Relaxed structures from a DFT study of anatase TiO2 with 1 Mg for Ti and 1 O vacancy in 16 formula units; lowest arrangement found, stress-free

They can include metastable forms, forms that only their symmetry keeps from distorting, and reference structures, such as a clean host or a free molecule. Many lattices were held, and may come from another functional. Learned potentials proposed many of the starting structures, and made any amorphous part.

A crystal, started in the anatase structure (MgTi15O31), loosely relaxed in PBEsol with the lattice free:
{"group": "Pmm2", "cell": {"a": 7.526, "b": 7.578, "c": 9.671}, "sites": [["Mg", "1b", 0, 0.5, 0.9985], ["O", "1a", 0, 0, 0.7828], ["O", "1b", 0, 0.5, 0.2133], ["O", "1b", 0, 0.5, 0.7828], ["O", "1c", 0.5, 0, 0.2037], ["O", "1c", 0.5, 0, 0.7882], ["O", "1d", 0.5, 0.5, 0.2078], ["O", "1d", 0.5, 0.5, 0.7895], ["O", "2e", 0.2529, 0, 0.9483], ["O", "2e", 0.2572, 0, 0.5414], ["O", "2f", 0.2476, 0.5, 0.5379], ["O", "2f", 0.2544, 0.5, 0.9527], ["O", "2g", 0, 0.2032, 0.0783], ["O", "2g", 0, 0.2451, 0.4611], ["O", "2h", 0.5, 0.2489, 0.0438], ["O", "2h", 0.5, 0.2561, 0.454], ["O", "4i", 0.2478, 0.2364, 0.294], ["O", "4i", 0.2528, 0.2504, 0.7044], ["Ti", "1a", 0, 0, 0.9787], ["Ti", "1c", 0.5, 0, 0.9985], ["Ti", "1d", 0.5, 0.5, 0.9957], ["Ti", "2e", 0.2557, 0, 0.7424], ["Ti", "2f", 0.2466, 0.5, 0.7549], ["Ti", "2g", 0, 0.2717, 0.262], ["Ti", "2h", 0.5, 0.2494, 0.247], ["Ti", "4i", 0.2536, 0.2528, 0.5034]]}

A crystal, started in the anatase structure (MgTi15O31), relaxed in PBEsol with the lattice free:
{"group": "Pm", "cell": {"a": 7.593, "b": 7.518, "c": 9.683, "beta": 90.35}, "sites": [["Mg", "1a", 0.7291, 0, 0.5007], ["O", "1a", 0.0128, 0, 0.0348], ["O", "1a", 0.0745, 0, 0.4064], ["O", "1a", 0.2565, 0, 0.7141], ["O", "1a", 0.4697, 0, 0.4225], ["O", "1a", 0.5068, 0, 0.0353], ["O", "1a", 0.743, 0, 0.7148], ["O", "1a", 0.7563, 0, 0.2864], ["O", "1b", 0.0029, 0.5, 0.0406], ["O", "1b", 0.0069, 0.5, 0.4524], ["O", "1b", 0.248, 0.5, 0.7084], ["O", "1b", 0.2541, 0.5, 0.293], ["O", "1b", 0.5048, 0.5, 0.453], ["O", "1b", 0.5124, 0.5, 0.044], ["O", "1b", 0.7541, 0.5, 0.2892], ["O", "1b", 0.7544, 0.5, 0.707], ["O", "2c", 0.004, 0.249, 0.7915], ["O", "2c", 0.0127, 0.2493, 0.2008], ["O", "2c", 0.256, 0.256, 0.9551], ["O", "2c", 0.2605, 0.253, 0.5488], ["O", "2c", 0.4894, 0.2468, 0.2032], ["O", "2c", 0.5046, 0.2572, 0.7928], ["O", "2c", 0.7559, 0.249, 0.9581], ["O", "2c", 0.7585, 0.2541, 0.5443], ["Ti", "1a", 0.2646, 0, 0.5175], ["Ti", "1a", 0.5293, 0, 0.2339], ["Ti", "1a", 0.9829, 0, 0.2329], ["Ti", "1b", 0.003, 0.5, 0.2492], ["Ti", "1b", 0.2554, 0.5, 0.498], ["Ti", "1b", 0.5022, 0.5, 0.2505], ["Ti", "1b", 0.7562, 0.5, 0.5007], ["Ti", "2c", 0.0034, 0.2538, 0.9927], ["Ti", "2c", 0.2545, 0.2554, 0.7545], ["Ti", "2c", 0.5091, 0.2543, 0.9926], ["Ti", "2c", 0.7552, 0.2469, 0.7422]]}

A crystal, started in the anatase structure (MgTi15O31), relaxed in r2SCAN+rVV10 with the lattice free:
{"group": "Pm", "cell": {"a": 7.589, "b": 7.53, "c": 9.66, "beta": 90.28}, "sites": [["Mg", "1a", 0.7315, 0, 0.4998], ["O", "1a", 0.0129, 0, 0.0351], ["O", "1a", 0.0687, 0, 0.4107], ["O", "1a", 0.2577, 0, 0.7145], ["O", "1a", 0.4697, 0, 0.4233], ["O", "1a", 0.5051, 0, 0.0349], ["O", "1a", 0.7434, 0, 0.714], ["O", "1a", 0.7559, 0, 0.2856], ["O", "1b", 0.0016, 0.5, 0.0405], ["O", "1b", 0.0069, 0.5, 0.4528], ["O", "1b", 0.248, 0.5, 0.7088], ["O", "1b", 0.2544, 0.5, 0.2927], ["O", "1b", 0.505, 0.5, 0.4534], ["O", "1b", 0.5127, 0.5, 0.0435], ["O", "1b", 0.7544, 0.5, 0.2882], ["O", "1b", 0.756, 0.5, 0.7067], ["O", "2c", 0.0041, 0.2483, 0.7911], ["O", "2c", 0.0146, 0.2488, 0.2017], ["O", "2c", 0.2559, 0.257, 0.9553], ["O", "2c", 0.26, 0.253, 0.5483], ["O", "2c", 0.4892, 0.2467, 0.2036], ["O", "2c", 0.505, 0.2577, 0.7922], ["O", "2c", 0.7558, 0.248, 0.9586], ["O", "2c", 0.7579, 0.2534, 0.5431], ["Ti", "1a", 0.2634, 0, 0.5179], ["Ti", "1a", 0.5284, 0, 0.2344], ["Ti", "1a", 0.9835, 0, 0.2344], ["Ti", "1b", 0.0038, 0.5, 0.2489], ["Ti", "1b", 0.2555, 0.5, 0.498], ["Ti", "1b", 0.5028, 0.5, 0.2502], ["Ti", "1b", 0.7564, 0.5, 0.5009], ["Ti", "2c", 0.0032, 0.2535, 0.993], ["Ti", "2c", 0.2547, 0.2557, 0.7541], ["Ti", "2c", 0.509, 0.2542, 0.9927], ["Ti", "2c", 0.7554, 0.2463, 0.7411]]}

A crystal, started in the anatase structure (MgTi15O31), relaxed in LDA with the lattice free:
{"group": "Pm", "cell": {"a": 7.524, "b": 7.464, "c": 9.589, "beta": 90.33}, "sites": [["Mg", "1a", 0.733, 0, 0.4994], ["O", "1a", 0.0134, 0, 0.0347], ["O", "1a", 0.0681, 0, 0.4111], ["O", "1a", 0.2564, 0, 0.7151], ["O", "1a", 0.47, 0, 0.4232], ["O", "1a", 0.505, 0, 0.0346], ["O", "1a", 0.7426, 0, 0.7141], ["O", "1a", 0.756, 0, 0.2849], ["O", "1b", 0.0008, 0.5, 0.0408], ["O", "1b", 0.0073, 0.5, 0.4528], ["O", "1b", 0.2475, 0.5, 0.7082], ["O", "1b", 0.2544, 0.5, 0.2924], ["O", "1b", 0.505, 0.5, 0.4533], ["O", "1b", 0.5141, 0.5, 0.0436], ["O", "1b", 0.7542, 0.5, 0.707], ["O", "1b", 0.7544, 0.5, 0.2886], ["O", "2c", 0.004, 0.2489, 0.7911], ["O", "2c", 0.0155, 0.2488, 0.2016], ["O", "2c", 0.2559, 0.2573, 0.9557], ["O", "2c", 0.2609, 0.2528, 0.5483], ["O", "2c", 0.4883, 0.247, 0.2033], ["O", "2c", 0.5045, 0.2575, 0.7922], ["O", "2c", 0.7558, 0.2475, 0.9582], ["O", "2c", 0.759, 0.2537, 0.5432], ["Ti", "1a", 0.2635, 0, 0.5184], ["Ti", "1a", 0.5278, 0, 0.2343], ["Ti", "1a", 0.9839, 0, 0.234], ["Ti", "1b", 0.0042, 0.5, 0.2489], ["Ti", "1b", 0.2557, 0.5, 0.4981], ["Ti", "1b", 0.5028, 0.5, 0.25], ["Ti", "1b", 0.7564, 0.5, 0.5004], ["Ti", "2c", 0.0034, 0.2534, 0.993], ["Ti", "2c", 0.2545, 0.2555, 0.7542], ["Ti", "2c", 0.5088, 0.254, 0.9928], ["Ti", "2c", 0.755, 0.2468, 0.7418]]}
